Relaxed structures from a DFT study of an O vacancy near the interface of amorphous Al2O3 on amorphous InGaZn4O7

They can include metastable forms and reference structures, such as a clean host or a free molecule. Learned potentials proposed many of the starting structures, and made any amorphous part.

A reaction's end (Al52Ga11H2In11O154Zn44), relaxed in HSE06:
274
Lattice="11 0 0 0 11 0 0 0 25.5228" pbc="T T T"
Al 3.599 1.308 -0.001
Zn 3.552 4.363 0.07
Zn 0.541 1.323 0.201
O 5.538 3.939 0.154
Al 10.631 4.581 0.304
Zn 2.263 6.896 0.256
O 8.509 7.632 0.255
Zn 5.025 8.569 0.305
Ga 6.633 0.453 0.467
Zn 10.508 7.894 0.501
O 6.987 9.682 0.532
In 7.347 5.71 0.573
O 3.147 8.784 0.719
Zn 8.604 2.247 1.369
O 2.913 5.587 1.423
O 5.898 7.136 1.357
O 3.955 1.803 1.661
O 10.412 1.527 1.829
O 7.745 3.98 1.964
O 6.874 1.333 2.061
O 10.763 4.47 2.103
In 7.68 8.445 2.091
O 0.757 7.598 2.171
In 5.682 3.129 2.278
Zn 4.379 6.484 2.408
Zn 2.316 8.875 2.548
Zn 1.277 5.719 2.578
Zn 10.748 10.857 2.836
O 9.507 9.35 2.898
O 1.685 10.667 2.883
Ga 3.051 0.908 3.034
O 8.18 6.662 3.048
Zn 0.334 2.729 3.158
O 4.724 4.763 3.26
In 8.985 4.649 3.538
O 3.678 7.892 3.604
O 6.903 9.603 3.6
Zn 10.532 7.795 3.74
Zn 6.336 0.607 3.837
O 2.172 2.407 3.756
O 4.404 10.962 3.823
O 5.617 2.458 4.335
O 1.898 5.457 4.444
Zn 5.193 8.95 4.38
Ga 8.617 9.983 4.555
O 10.229 3.272 4.705
In 3.303 3.848 4.687
O 10.278 0.081 4.814
Zn 5.662 5.556 4.763
O 9.966 6.116 4.804
Ga 8.005 6.865 4.939
O 7.503 4.87 5.075
Zn 2.498 7.329 5.106
O 0.798 8.335 5.131
O 6.205 7.286 5.309
O 7.697 0.379 5.373
O 8.869 8.419 5.519
Zn 0.922 10.272 5.511
Zn 4.325 0.472 5.701
In 0.324 4.853 5.763
Zn 9.461 1.549 5.918
O 4.621 4.526 6.087
O 2.472 0.28 6.156
In 6.473 3.164 6.161
O 5.111 9.688 6.21
O 1.8 3.623 6.667
O 3.259 7.696 6.844
H 8.172 5.619 6.925
Zn 6.656 10.759 6.942
O 5.424 1.432 7.006
In 10.535 8.073 6.963
Zn 1.584 1.674 7.05
O 8.234 2.469 7.143
Zn 5.323 7.973 7.067
H 8.43 6.243 7.274
Zn 2.911 9.614 7.43
O 0.479 6.159 7.473
O 0.866 9.614 7.508
O 10.758 1.509 7.599
Zn 4.712 5.102 7.952
O 6.272 4.014 8.202
Zn 2.293 6.835 8.254
Zn 9.746 2.877 8.547
Ga 2.015 3.859 8.528
O 5.666 6.747 8.489
Zn 4.306 1.209 8.581
O 6.941 9.795 8.551
Zn 0.111 10.911 8.73
Zn 7.067 2.34 8.79
O 2.638 2.163 8.889
In 8.6 8.612 8.934
O 3.923 10.337 8.912
Zn 7.236 5.542 9.044
O 3.143 5.17 9.094
Zn 10.43 5.669 9.15
O 8.871 4.538 9.314
O 0.494 3.97 9.521
O 9.623 10.243 9.847
O 5.745 1.454 9.935
O 2.455 7.783 9.882
O 8.641 2.099 10.102
Zn 5.858 10.313 10.135
O 1.281 0.045 10.304
O 7.678 7.179 10.263
Zn 5.663 7.416 10.328
O 10.621 7.088 10.403
In 2.95 9.685 10.672
Ga 8.655 0.446 10.923
In 2.235 1.769 11.001
Ga 8.511 3.697 11.135
Zn 3.579 5.174 11.193
Ga 1.247 7.319 11.159
O 4.864 8.913 11.234
O 6.685 3.959 11.315
Ga 5.486 2.518 11.393
O 3.793 3.253 11.513
Zn 0.521 4.437 11.494
Zn 10.899 10.071 11.467
O 7.208 10.584 11.52
Zn 9.044 7.05 11.679
O 3.584 0.383 11.813
O 9.679 4.947 11.843
O 5.059 6.221 11.871
O 1.842 5.799 12.107
O 1.307 8.89 12.095
O 0.833 2.688 12.241
O 9.887 0.5 12.275
O 9.46 8.69 12.688
Zn 6.524 5.338 12.769
O 8.498 2.676 12.906
Zn 4.793 7.892 12.953
O 5.683 1.7 13.143
Zn 7.818 9.635 13.065
Ga 10.247 2.061 13.207
Al 4.198 0.562 13.42
O 8.045 6.284 13.588
Zn 0.076 8.606 13.712
Zn 9.715 5.352 13.785
O 3.087 7.556 13.902
Ga 7.16 2.462 14.133
Zn 4.358 3.28 14.063
Al 2.093 6.091 14.064
O 6.381 8.35 14.11
Zn 1.651 2.675 14.19
O 3.266 1.664 14.318
O 6.224 4.112 14.336
O 2.773 4.436 14.271
O 0.297 6.689 14.253
O 4.274 10.008 14.332
O 10.533 3.776 14.401
O 0.226 1.323 14.531
O 7.238 10.659 14.646
Al 2.902 8.955 14.948
O 1.282 9.665 14.864
Al 7.598 7.333 14.966
Al 5.822 9.77 15.261
Al 0.394 0.019 15.6
O 7.822 1.906 15.785
O 9.057 7.836 15.852
Al 8.152 0.2 16.006
O 4.376 5.696 16.025
O 1.886 6.035 16.024
O 9.738 10.436 15.979
Al 10.78 3.78 16.114
Al 5.923 4.792 16.055
Al 0.242 6.715 16.075
O 4.625 3.253 16.164
Al 3.013 4.423 16.166
O 6.847 6.384 16.224
O 1.516 3.271 16.279
O 5.339 0.166 16.566
O 10.14 5.434 16.599
O 3.205 8.44 16.597
O 6.365 8.901 16.707
O 7.412 4.168 16.978
Al 9.747 8.969 16.971
O 0.92 0.533 17.116
Al 4.852 1.784 17.111
O 0.351 8.206 17.068
O 9.867 2.885 17.252
Al 3.494 6.498 17.39
Al 1.627 2.007 17.546
Al 7.972 2.555 17.536
Al 8.562 5.385 17.526
O 7.742 0.006 17.739
Al 6.417 7.46 17.789
Al 1.94 8.667 17.825
O 3.296 1.537 17.944
O 3.091 4.722 17.945
Al 6.083 10.246 17.978
O 6.176 2.34 18.213
O 5.007 6.581 18.434
O 7.769 6.591 18.565
O 2.401 7.195 18.614
O 9.485 9.425 18.671
O 1.098 2.939 18.941
O 2.227 10.028 18.861
O 8.798 1.894 19.086
Al 10.2 3.074 19.099
O 9.163 4.572 19.085
O 5.988 8.824 19.079
Al 8.937 0.133 19.239
O 5.084 0.13 19.327
Al 3.325 0.347 19.26
Al 2.504 4.182 19.488
Al 5.722 3.085 19.723
O 6.427 4.683 20.046
O 3.922 3.082 20.104
O 1.117 5.281 20.061
Al 8.167 5.614 20.13
Al 5.168 5.923 20.058
Al 9.994 8.499 20.065
O 0.719 8.405 20.163
O 10.668 0.236 20.27
Al 2.002 6.947 20.316
Al 1.175 10.136 20.426
O 9.322 6.988 20.452
Al 5.021 8.633 20.544
O 3.553 5.556 20.625
O 7.755 10.799 20.558
O 2.436 0.413 20.804
Al 6.102 0.327 20.86
O 10.513 3.016 20.943
O 3.296 8.31 20.958
O 5.883 2.05 21.149
O 5.831 7.148 21.172
Al 0.551 4.35 21.416
O 9.497 9.164 21.649
O 5.28 9.967 21.643
Al 10.732 1.414 21.667
Al 4.226 2.595 21.833
O 2.16 3.754 22.047
O 8.359 5.523 21.991
O 1.807 6.609 22.119
Al 9.008 7.271 22.171
Al 8.392 10.459 22.231
O 0.923 10.065 22.381
O 9.228 1.093 22.53
Al 3.25 5.315 22.492
Al 2.322 0.307 22.599
Al 2.951 8.046 22.716
O 3.936 1.13 22.787
O 4.669 4.046 22.795
O 1.048 1.616 22.931
O 6.82 0.298 22.968
O 10.761 4.797 22.958
Al 5.941 7.202 23.039
O 7.621 7.875 23.021
O 4.179 6.806 23.144
Al 8.925 4.571 23.317
O 10.402 7.464 23.261
O 7.529 3.355 23.369
Al 10.59 9.273 23.375
Al 5.047 10.529 23.364
Al 7.876 1.638 23.515
O 3.245 9.809 23.458
Al 0.78 6.34 23.634
Al 1.625 3.258 23.774
Al 6.003 4.177 23.94
O 8.933 9.89 23.903
O 2.257 5.088 24.09
O 6.485 5.838 24.123
O 5.735 8.831 24.056
O 1.891 7.853 24.169
Al 7.692 8.808 24.563
O 3.003 2.732 24.769
Al 2.077 9.54 24.963
O 5.032 0.37 25.058
O 0.37 3.158 25.103
O 9.02 4.749 25.093
O 0.261 9.492 25.091
O 7.992 1.44 25.231
O 2.144 0.302 25.397
O 0.318 6.146 25.421

A reaction's end (Al52Ga11H2In11O154Zn44), relaxed in HSE06:
274
Lattice="11 0 0 0 11 0 0 0 25.5228" pbc="T T T"
Al 3.584 1.307 0.024
Zn 3.537 4.347 0.051
Zn 0.526 1.311 0.199
O 5.482 3.859 0.16
O 8.536 7.733 0.165
Al 10.644 4.562 0.316
Zn 2.235 6.918 0.308
Zn 5.041 8.602 0.341
Ga 6.608 0.447 0.473
Zn 10.485 7.88 0.461
In 7.501 5.78 0.646
O 6.967 9.682 0.562
O 3.146 8.795 0.752
Zn 8.598 2.208 1.401
O 2.929 5.574 1.419
O 5.919 7.175 1.384
O 3.924 1.807 1.684
O 10.411 1.488 1.844
O 7.728 3.859 2.017
O 6.834 1.291 2.085
O 10.807 4.436 2.104
O 0.788 7.582 2.139
In 7.698 8.392 2.106
In 5.678 3.117 2.27
Zn 4.407 6.474 2.365
O 8.448 6.473 2.489
Zn 1.293 5.689 2.559
Zn 2.327 8.857 2.588
Zn 10.693 10.838 2.85
O 9.496 9.294 2.977
Ga 3.034 0.903 3.051
O 1.656 10.633 3.056
Zn 0.313 2.75 3.158
O 4.785 4.786 3.27
In 8.922 4.727 3.538
O 3.725 7.858 3.617
O 6.921 9.515 3.647
Zn 10.509 7.71 3.666
Zn 6.328 0.535 3.805
O 2.154 2.407 3.776
O 4.401 10.92 3.784
O 5.457 2.419 4.388
O 1.887 5.448 4.438
Zn 5.193 8.938 4.417
In 3.354 3.848 4.643
Ga 8.608 9.915 4.626
O 10.203 3.333 4.7
O 10.259 0.073 4.837
Zn 5.683 5.67 4.758
O 9.868 6.197 4.889
O 0.869 8.354 4.992
O 7.476 4.875 5.098
Zn 2.551 7.283 5.1
Zn 1.051 10.331 5.286
O 7.658 0.358 5.354
O 6.305 7.314 5.464
Zn 4.364 0.618 5.624
In 0.305 4.868 5.744
Ga 8.079 6.71 5.762
O 8.894 8.478 5.761
Zn 9.442 1.542 5.91
O 2.511 0.364 6.105
In 6.449 3.211 6.142
O 4.609 4.604 6.064
O 4.995 9.738 6.212
O 1.775 3.663 6.684
O 3.262 7.695 6.844
In 10.719 8.132 6.793
Zn 6.607 10.776 6.905
Zn 1.546 1.722 6.958
O 5.435 1.458 7.053
O 8.207 2.456 7.124
Zn 5.377 8.07 7.161
H 8.299 6.302 7.314
Zn 2.999 9.663 7.316
O 0.462 6.221 7.442
O 0.923 9.668 7.425
O 10.751 1.553 7.583
Zn 4.685 5.119 7.943
O 6.258 4.037 8.165
Zn 2.32 6.845 8.259
H 9.549 8.035 8.258
O 6.763 9.661 8.444
Zn 9.698 2.909 8.51
Ga 1.986 3.861 8.539
O 5.621 6.751 8.527
Zn 4.259 1.232 8.576
Zn 7.316 5.646 8.746
Zn 0.178 10.944 8.666
Zn 7 2.352 8.756
O 2.605 2.17 8.911
O 3.887 10.354 8.924
O 3.125 5.164 9.11
Zn 10.399 5.717 9.105
O 8.842 4.568 9.299
In 8.35 8.816 9.411
O 0.453 4.014 9.503
O 9.662 10.364 9.776
O 2.411 7.768 9.898
O 5.731 1.422 9.955
O 8.579 2.134 10.082
Zn 5.714 10.305 10.074
O 1.258 0.043 10.309
O 7.62 7.129 10.356
O 10.576 7.073 10.428
Zn 5.6 7.321 10.378
In 2.903 9.664 10.671
Ga 8.656 0.507 10.9
In 2.217 1.761 11.013
Ga 8.448 3.748 11.089
Zn 3.529 5.152 11.204
Ga 1.202 7.307 11.172
O 4.826 8.889 11.233
O 7.359 10.27 11.223
O 6.634 3.947 11.344
Ga 5.458 2.507 11.401
O 3.766 3.234 11.537
Zn 0.474 4.431 11.47
Zn 10.885 10.101 11.474
Zn 9.032 6.968 11.736
O 3.562 0.358 11.809
O 9.637 4.929 11.866
O 4.993 6.193 11.926
O 1.797 5.785 12.113
O 1.271 8.889 12.093
O 0.788 2.68 12.224
O 9.812 0.484 12.298
O 9.445 8.674 12.658
Zn 6.487 5.325 12.786
O 8.461 2.661 12.887
Zn 4.75 7.888 12.967
Zn 7.792 9.605 13.025
O 5.691 1.628 13.116
Ga 10.209 2.068 13.212
Al 4.177 0.543 13.416
O 8.016 6.262 13.609
Zn 0.047 8.594 13.712
Zn 9.678 5.32 13.818
O 3.044 7.546 13.905
Ga 7.136 2.442 14.124
Zn 4.329 3.28 14.068
Al 2.055 6.076 14.067
O 6.364 8.344 14.095
Zn 1.626 2.66 14.185
O 3.255 1.663 14.298
O 6.187 4.081 14.338
O 2.737 4.421 14.271
O 0.257 6.675 14.251
O 4.25 9.992 14.333
O 10.5 3.743 14.415
O 0.22 1.287 14.491
O 7.225 10.646 14.599
O 1.256 9.648 14.867
Al 7.568 7.325 14.978
Al 2.874 8.939 14.958
Al 5.808 9.763 15.252
Al 0.371 0.008 15.593
O 7.804 1.889 15.773
O 9.037 7.823 15.85
Al 8.129 0.181 15.985
O 4.344 5.68 16.024
O 1.848 6.015 16.018
O 9.715 10.419 15.963
Al 10.765 3.769 16.126
Al 5.895 4.776 16.063
Al 0.211 6.707 16.075
O 4.599 3.241 16.169
Al 2.98 4.414 16.17
O 6.799 6.377 16.219
O 1.495 3.251 16.277
O 5.338 0.158 16.552
O 10.118 5.42 16.599
O 3.185 8.422 16.602
O 6.368 8.895 16.696
O 7.399 4.157 16.972
Al 9.726 8.96 16.971
O 0.889 0.533 17.107
Al 4.838 1.772 17.113
O 0.329 8.192 17.07
O 9.844 2.876 17.256
Al 3.487 6.48 17.405
Al 7.955 2.536 17.531
Al 8.555 5.358 17.546
Al 1.611 1.994 17.553
O 7.733 0.002 17.724
Al 6.403 7.447 17.788
Al 1.919 8.647 17.834
O 3.28 1.518 17.939
O 3.066 4.711 17.948
Al 6.077 10.237 17.977
O 6.163 2.333 18.206
O 5.001 6.557 18.436
O 7.762 6.582 18.558
O 2.394 7.181 18.623
O 9.468 9.417 18.668
O 2.21 10.02 18.85
O 1.083 2.933 18.941
O 8.778 1.888 19.087
Al 10.185 3.062 19.109
O 9.152 4.563 19.099
O 5.966 8.809 19.07
Al 8.928 0.127 19.237
O 5.079 0.126 19.319
Al 3.317 0.33 19.256
Al 2.496 4.175 19.502
Al 5.719 3.08 19.721
O 6.425 4.676 20.046
O 3.923 3.08 20.107
O 1.11 5.279 20.068
Al 8.154 5.61 20.145
Al 5.163 5.913 20.071
O 0.708 8.397 20.148
Al 9.982 8.489 20.063
O 10.652 0.236 20.26
Al 1.998 6.941 20.329
Al 1.158 10.13 20.421
O 9.304 6.982 20.459
O 7.738 10.79 20.548
O 3.546 5.549 20.632
Al 5.019 8.62 20.555
O 2.423 0.406 20.789
Al 6.09 0.325 20.865
O 10.507 3.011 20.944
O 3.291 8.303 20.968
O 5.886 2.05 21.145
O 5.828 7.137 21.181
Al 0.543 4.346 21.421
O 9.492 9.166 21.641
O 5.266 9.964 21.642
Al 10.72 1.408 21.666
Al 4.239 2.602 21.843
O 2.155 3.745 22.04
O 8.344 5.525 22.009
O 1.808 6.609 22.13
Al 8.997 7.274 22.181
Al 8.384 10.466 22.218
O 0.914 10.06 22.359
O 9.209 1.107 22.517
Al 3.251 5.306 22.504
Al 2.319 0.3 22.579
Al 2.952 8.039 22.733
O 3.933 1.123 22.766
O 4.68 4.051 22.814
O 1.041 1.6 22.926
O 6.807 0.3 22.965
O 10.754 4.794 22.959
O 7.605 7.901 23.006
Al 5.945 7.191 23.072
O 4.182 6.797 23.153
Al 8.917 4.566 23.332
O 10.406 7.467 23.256
O 7.522 3.354 23.393
Al 10.584 9.28 23.368
Al 5.034 10.532 23.366
Al 7.866 1.635 23.531
O 3.225 9.817 23.469
Al 0.781 6.334 23.642
Al 1.613 3.242 23.767
O 8.931 9.921 23.882
Al 6.005 4.185 23.996
O 2.249 5.067 24.086
O 5.721 8.843 24.065
O 6.501 5.846 24.196
O 1.901 7.844 24.192
Al 7.678 8.854 24.549
O 2.977 2.703 24.76
Al 2.076 9.539 24.984
O 5.011 0.373 25.061
O 0.356 3.135 25.093
O 9.038 4.728 25.105
O 0.261 9.499 25.077
O 7.979 1.422 25.248
O 0.318 6.131 25.42
O 2.138 0.286 25.48
